Relaxed structures from a DFT study of an O vacancy holding one H in amorphous In-Ga-Zn oxide (In:Ga:Zn = 3:2:1)

They can include metastable forms and reference structures, such as a clean host or a free molecule. Learned potentials proposed many of the starting structures, and made any amorphous part.

A periodic cell (Ga24HIn36O101Zn12, charge +1), relaxed in r2SCAN:
174
Lattice="13.0706 0 0 0 13.0706 0 0 0 13.0706" pbc="T T T"
O 6.976 12.3 0.126
Ga 10.961 2.046 0.152
O 12.074 9.282 0.259
Ga 5.455 11.253 0.383
O 10.389 12.069 0.358
Zn 8.181 2.527 0.712
O 8.73 9.201 0.699
O 0.579 3.034 0.843
In 12.287 11.37 0.755
O 6.241 1.776 0.921
O 10.283 3.638 0.901
O 3.221 1.362 0.994
O 4.519 4.047 1.07
Ga 7.833 5.868 1.105
Zn 0.601 8.367 1.096
O 3.831 11.789 1.111
Zn 4.531 5.993 1.157
In 10.486 8.072 1.244
O 5.875 9.743 1.372
In 2.536 3.494 1.51
O 6.419 6.912 1.486
O 7.661 4.139 1.612
Ga 0.015 5.438 1.57
O 0.927 12.302 1.616
O 11.488 1.16 1.685
O 9.629 6.086 1.679
Ga 7.14 0.114 1.797
O 1.78 5.41 2.086
In 3.772 9.463 2.058
O 12.352 7.15 2.156
Ga 4.125 0.341 2.295
O 8.514 1.277 2.275
O 1.647 9.421 2.315
O 8.26 11.675 2.342
In 10.033 12.775 2.393
In 5.976 3.353 2.485
O 4.017 7.357 2.532
In 7.755 9.729 2.479
Ga 10.225 4.499 2.629
In 12.776 2.408 2.667
O 12.131 4.434 2.834
O 11.579 11.291 2.858
O 5.733 12.663 2.901
O 9.865 8.652 3.269
O 4.618 1.957 3.35
Ga 1.336 12.284 3.375
O 1.601 2.962 3.49
O 5.036 4.948 3.549
Zn 2.488 6.571 3.479
O 2.943 0.008 3.738
In 5.92 6.9 3.666
O 7.253 8.478 3.948
Ga 12.136 7.021 4.045
Ga 11.047 9.906 3.954
O 4.243 10.102 3.981
O 0.078 0.64 4.065
O 9.958 3.487 4.125
O 7.782 5.892 4.134
Ga 1.146 9.434 4.107
Zn 8.86 1.903 4.165
Zn 2.783 1.807 4.437
O 12.483 8.823 4.383
O 9.762 0.144 4.521
O 7.056 2.782 4.523
Ga 8.953 7.282 4.513
O 10.595 6.246 4.635
H 0.551 1.069 4.83
Zn 0.962 4.354 4.758
O 0.514 6.23 4.764
O 1.112 11.135 4.763
In 5.439 11.595 4.763
Ga 5.596 1.777 4.947
O 2.23 8.164 4.861
Ga 4.389 4.577 5.187
O 2.763 5.395 5.287
O 7.367 10.895 5.284
In 11.68 12.684 5.294
O 10.707 10.774 5.5
Zn 7.494 4.588 5.571
Zn 3.876 8.924 5.635
O 4.03 2.735 5.658
O 5.341 7.537 5.692
O 5.808 0.288 5.927
O 12.745 3.587 5.944
In 10.798 4.436 5.951
In 6.809 9.017 6.092
Ga 1.776 6.82 6.176
O 8.658 8.019 6.161
In 8.97 11.702 6.21
O 5.698 4.842 6.415
O 11.413 1.334 6.508
O 4.953 10.348 6.541
O 8.916 4.506 6.834
Ga 0.109 2.028 6.953
O 12.614 11.932 6.995
O 3.186 7.696 7.293
O 8.811 0.358 7.389
In 1.538 11.848 7.384
In 4.805 6.364 7.549
In 3.813 2.904 7.691
O 0.807 6.687 7.695
O 11.221 8.244 7.695
In 6.818 0.662 7.828
In 11.929 10.136 7.763
Ga 10.461 1.134 8.038
O 9.724 10.621 7.97
O 5.777 2.41 8.099
O 11.276 4.978 8.097
In 9.202 8.506 8.101
O 3.42 12.313 8.13
O 7.159 9.125 8.216
Ga 4.798 11.068 8.21
O 1.09 9.908 8.269
O 3.602 4.818 8.372
Zn 12.085 6.699 8.358
O 12.695 1.956 8.779
In 9.213 4.936 8.898
O 6.133 12.121 8.883
In 1.888 7.952 8.957
O 9.873 2.541 9.086
O 2.812 2.343 9.33
O 1.064 12.573 9.342
O 5.532 6.896 9.39
O 4.599 9.692 9.477
O 10.778 0.028 9.6
O 8.979 7.044 9.588
Ga 6.135 8.618 9.619
Ga 6.36 3.032 9.741
In 11.853 3.592 9.68
O 7.367 4.534 9.743
Zn 9.841 11.245 9.785
In 2.948 0.398 10.009
O 11.927 10.417 9.957
O 7.221 1.424 10.07
O 12.722 7.48 10.184
In 2.952 4.302 10.306
In 0.944 10.718 10.389
In 12.7 0.457 10.489
O 2.448 6.394 10.536
In 9.224 1.159 10.594
O 0.633 4.13 10.68
O 10.413 4.653 10.671
O 2.275 9.034 10.749
O 8.484 12.181 10.907
In 6.374 12.672 10.941
O 5.165 3.782 10.984
In 6.215 5.767 11.042
O 9.469 9.566 11.036
In 11.487 8.824 11.226
Ga 3.854 10.137 11.195
O 4.641 0.768 11.289
Ga 8.694 7.756 11.31
O 6.862 8.236 11.321
O 2.788 11.646 11.268
In 0.485 6.101 11.464
O 1.495 1.12 11.566
O 12.049 2.129 11.718
O 5.507 10.871 11.666
Ga 3.024 7.536 11.985
O 0.162 11.9 12.035
Ga 0.886 2.812 12.078
O 2.679 3.532 12.273
O 8.03 5.976 12.302
O 4.676 6.585 12.345
O 10.312 7.36 12.273
O 9.302 1.665 12.529
In 4.606 2.404 12.611
In 10.267 5.241 12.568
In 8.803 11.008 12.654
O 3.867 9.051 12.821
O 12.339 5.43 12.987
O 1.499 7.215 12.964
In 2.136 12.751 13.016
Zn 5.859 8.246 13.053

A periodic cell (Ga24HIn36O101Zn12, charge +1), relaxed in HSE06:
174
Lattice="13.0706 0 0 0 13.0706 0 0 0 13.0706" pbc="T T T"
Ga 10.945 2.052 0.146
O 6.992 12.271 0.166
O 12.066 9.275 0.254
Ga 5.445 11.26 0.384
O 10.361 12.064 0.372
Zn 8.139 2.491 0.699
O 8.747 9.229 0.711
In 12.262 11.368 0.729
O 0.592 3.03 0.835
O 6.212 1.765 0.926
O 10.279 3.652 0.876
O 3.21 1.373 0.989
O 4.495 4.045 1.079
Ga 7.829 5.854 1.079
Zn 0.598 8.358 1.084
O 3.84 11.817 1.112
Zn 4.55 5.993 1.157
In 10.477 8.066 1.246
O 5.864 9.744 1.364
In 2.528 3.491 1.515
O 6.431 6.907 1.485
O 7.629 4.128 1.574
Ga 0.007 5.435 1.571
O 0.916 12.277 1.585
O 11.465 1.177 1.684
O 9.617 6.078 1.668
Ga 7.137 0.084 1.834
O 1.771 5.403 2.076
In 3.794 9.44 2.078
O 12.342 7.142 2.152
Ga 4.116 0.365 2.3
O 8.505 1.261 2.265
O 1.682 9.373 2.306
O 8.245 11.673 2.439
In 10.027 12.765 2.402
In 5.96 3.353 2.476
O 4.035 7.348 2.548
In 7.741 9.729 2.459
In 12.78 2.401 2.64
Ga 10.222 4.485 2.6
O 12.122 4.415 2.815
O 11.561 11.271 2.813
O 5.716 12.696 2.941
O 9.88 8.633 3.267
Ga 1.323 12.291 3.343
O 4.595 1.983 3.353
O 1.577 2.962 3.491
Zn 2.488 6.56 3.478
O 5.067 4.954 3.561
O 2.908 0.041 3.712
In 5.944 6.905 3.672
O 7.248 8.506 3.942
Ga 11.053 9.907 3.934
O 0.054 0.632 4.045
Ga 12.144 7.03 4.044
O 4.27 10.111 3.977
Zn 8.866 1.917 4.143
O 9.926 3.529 4.12
Ga 1.156 9.429 4.087
O 7.792 5.92 4.157
O 12.491 8.828 4.356
O 9.797 0.172 4.512
Zn 2.75 1.813 4.476
O 7.045 2.776 4.516
Ga 8.972 7.296 4.517
O 0.532 6.238 4.743
O 10.617 6.272 4.674
O 1.11 11.13 4.703
H 0.532 1.061 4.796
Zn 0.928 4.349 4.771
In 5.452 11.595 4.778
Ga 5.583 1.778 4.93
O 2.234 8.176 4.875
Ga 4.389 4.579 5.181
O 2.763 5.392 5.288
In 11.689 12.679 5.301
O 7.352 10.913 5.358
O 10.694 10.796 5.457
Zn 7.493 4.589 5.573
Zn 3.892 8.923 5.627
O 4.032 2.742 5.669
O 5.362 7.544 5.7
O 5.787 0.3 5.926
O 12.702 3.589 5.956
In 10.782 4.464 5.952
O 8.668 8.053 6.149
In 6.815 9.02 6.096
Ga 1.79 6.825 6.171
In 8.988 11.691 6.216
O 5.685 4.85 6.418
O 11.433 1.282 6.549
O 4.938 10.357 6.548
O 8.918 4.524 6.845
Ga 0.109 2.029 6.963
O 12.644 11.861 6.956
O 3.202 7.676 7.302
O 8.8 0.339 7.387
In 1.533 11.866 7.428
In 4.816 6.361 7.559
In 3.857 2.917 7.7
O 0.813 6.731 7.686
O 11.228 8.248 7.702
In 6.812 0.651 7.809
In 11.958 10.117 7.803
Ga 10.442 1.117 8.047
O 9.752 10.615 7.966
O 5.804 2.404 8.108
O 11.269 4.985 8.114
In 9.215 8.507 8.084
O 7.174 9.117 8.212
Ga 4.793 11.07 8.214
O 3.407 12.304 8.163
O 1.108 9.918 8.299
O 3.626 4.813 8.391
Zn 12.095 6.702 8.369
O 12.711 1.973 8.798
In 9.213 4.944 8.904
In 1.909 7.961 8.95
O 6.122 12.136 8.878
O 9.871 2.519 9.092
O 2.839 2.339 9.314
O 5.563 6.895 9.386
O 1.055 12.579 9.364
O 4.62 9.7 9.488
O 10.775 0.022 9.613
O 8.994 7.055 9.576
Ga 6.151 8.621 9.615
In 11.845 3.594 9.675
O 7.372 4.53 9.74
Ga 6.38 3.022 9.753
Zn 9.839 11.236 9.785
In 2.941 0.408 10.023
O 11.947 10.386 9.972
O 7.226 1.415 10.083
O 12.698 7.454 10.213
In 2.942 4.291 10.299
In 0.947 10.723 10.406
In 12.694 0.467 10.495
O 2.452 6.391 10.528
In 9.219 1.147 10.595
O 0.625 4.131 10.687
O 10.398 4.626 10.674
O 2.281 9.034 10.738
O 8.468 12.176 10.909
In 6.366 12.676 10.931
O 5.185 3.771 10.992
In 6.208 5.749 11.032
O 9.485 9.567 11.045
In 11.484 8.807 11.236
Ga 3.855 10.144 11.196
O 4.64 0.773 11.286
Ga 8.691 7.753 11.295
O 6.879 8.275 11.315
O 2.776 11.644 11.282
In 0.504 6.096 11.468
O 1.497 1.114 11.573
O 12.054 2.118 11.73
O 5.492 10.907 11.669
Ga 3.033 7.535 11.972
O 0.137 11.905 12.023
Ga 0.889 2.808 12.073
O 2.685 3.525 12.252
O 8.011 5.985 12.28
O 4.686 6.582 12.336
O 10.292 7.359 12.282
O 9.298 1.679 12.511
In 4.594 2.401 12.613
In 10.284 5.248 12.555
In 8.802 11.005 12.639
O 3.881 9.047 12.802
O 1.511 7.216 12.948
O 12.345 5.442 12.983
Zn 5.86 8.241 13.038
In 2.137 12.755 13.021
